Relaxed structures: Ge0.875Sn0.125/Si0.1875Ge0.71875Sn0.09375 on Ge0.9Sn0.1(001)

Each layer is strained to the substrate's lattice, and an alloy is one quasirandom cell.

Bulk Si0.1875Ge0.71875Sn0.09375, strained in its (001) plane (23 Ge, 6 Si and 3 Sn atoms), relaxed in r2SCAN+rVV10:
32
Lattice="8.1162 0 0 0 8.1162 0 0 0 11.3115" pbc="T T T"
Ge 4.134 0.019 0.685
Ge 8.041 0.012 0.672
Ge 0.016 4.052 0.741
Ge 4.046 4.047 0.753
Ge 6.094 0.002 2.167
Ge 2.046 4.067 2.16
Ge 6.071 4.057 2.157
Sn 2.022 8.111 2.173
Si 6.091 2.04 3.541
Si 6.071 6.076 3.526
Ge 2.014 2.131 3.612
Si 2.042 5.986 3.597
Si 8.088 2.123 4.857
Ge 8.102 5.984 4.862
Ge 4.071 2.013 4.955
Ge 4.066 6.098 4.957
Sn 0.035 0.029 6.325
Ge 4.063 4.042 6.343
Ge 8.111 4.013 6.315
Si 4.019 0.013 6.351
Ge 5.97 0.092 7.736
Ge 6.091 3.97 7.684
Si 2.142 0.002 7.813
Ge 2.03 4.051 7.76
Ge 2.054 2.01 9.185
Ge 6.067 2.058 9.179
Ge 2.054 6.104 9.188
Sn 6.075 6.063 9.171
Ge 8.107 2.035 10.58
Ge 4.071 2.059 10.612
Ge 0.074 6.084 10.646
Ge 3.995 6.065 10.682

A superlattice of the two layers (77 Ge, 10 Si and 9 Sn atoms), relaxed in r2SCAN:
96
Lattice="8.1162 0 0 0 8.1162 0 0 0 34.3283" pbc="T T T"
Ge 8.059 4.062 0.698
Ge 4.079 8.102 0.722
Ge 8.099 8.105 0.675
Ge 4.113 4.062 0.751
Ge 2.009 4.075 2.048
Ge 2.012 8.09 2.091
Ge 6.109 8.089 2.143
Ge 6.108 4.074 2.193
Ge 1.946 2.049 3.417
Ge 6.178 2.013 3.535
Ge 2.032 6.056 3.525
Ge 6.087 6.092 3.614
Ge 0.058 2.041 4.961
Sn 4.01 2.037 4.973
Ge 0.033 6.07 4.969
Ge 4.028 6.062 5.012
Ge 0.111 8.107 6.337
Ge 0.029 4.065 6.417
Ge 4.041 4.119 6.53
Ge 3.933 8.035 6.451
Sn 6.114 0.052 7.837
Ge 6.126 4.028 7.85
Ge 2 4.089 7.929
Ge 1.985 8.079 7.921
Ge 1.947 2.025 9.288
Ge 6.181 2.127 9.367
Ge 2.007 6.087 9.41
Sn 6.088 6.013 9.505
Sn 4.037 2.046 10.844
Ge 0.032 2.052 10.834
Ge 0.11 6.078 10.937
Ge 3.932 6.076 10.959
Ge 0.022 0.009 12.28
Ge 0.058 4.06 12.308
Ge 3.994 4.12 12.417
Ge 4.028 8.059 12.396
Ge 6.117 4.089 13.682
Ge 6.121 8.09 13.721
Ge 1.984 0 13.785
Ge 1.988 4.065 13.836
Ge 6.168 2.055 15.062
Ge 1.93 2.019 15.188
Ge 1.997 6.103 15.245
Ge 6.112 6.065 15.153
Sn 4.091 2.035 16.616
Ge 8.063 2.055 16.621
Ge 4.096 6.082 16.596
Ge 8.07 6.076 16.635
Ge 7.998 0.003 17.995
Ge 8.087 4.073 18.091
Ge 4.074 4.156 18.111
Ge 4.175 8.019 18.078
Ge 2.036 4.119 19.486
Sn 2.004 8.072 19.49
Ge 6.068 4.08 19.552
Ge 6.111 8.101 19.568
Si 6.086 2.044 20.914
Ge 2.021 2.132 20.909
Si 6.091 6.078 20.937
Si 2.022 5.993 20.981
Si 8.105 2.125 22.203
Ge 4.058 2.013 22.311
Ge 8.107 5.984 22.275
Ge 4.061 6.103 22.333
Sn 0.043 0.045 23.711
Si 4.013 0.018 23.727
Ge 0.004 3.998 23.698
Ge 4.057 4.04 23.713
Ge 5.966 0.096 25.12
Ge 2.035 4.045 25.147
Ge 6.089 3.963 25.063
Si 2.15 0.005 25.204
Ge 2.063 2.01 26.577
Ge 6.063 2.059 26.572
Ge 2.062 6.101 26.579
Sn 6.075 6.059 26.563
Ge 8.114 2.03 27.965
Ge 4.07 2.064 28.016
Ge 0.083 6.085 28.041
Ge 3.994 6.051 28.096
Ge 4.131 0.022 29.393
Ge 8.055 0.015 29.384
Ge 0.027 4.042 29.439
Ge 4.04 4.033 29.506
Sn 2.032 0.009 30.907
Ge 6.095 0.005 30.862
Ge 2.018 4.048 30.918
Ge 6.106 4.047 30.873
Si 6.09 6.084 32.211
Si 6.124 2.025 32.259
Si 2.036 5.993 32.323
Ge 1.997 2.116 32.412
Ge 4.094 6.062 33.627
Ge 8.088 6.068 33.594
Ge 4.126 2.042 33.675
Si 8.055 2.04 33.684
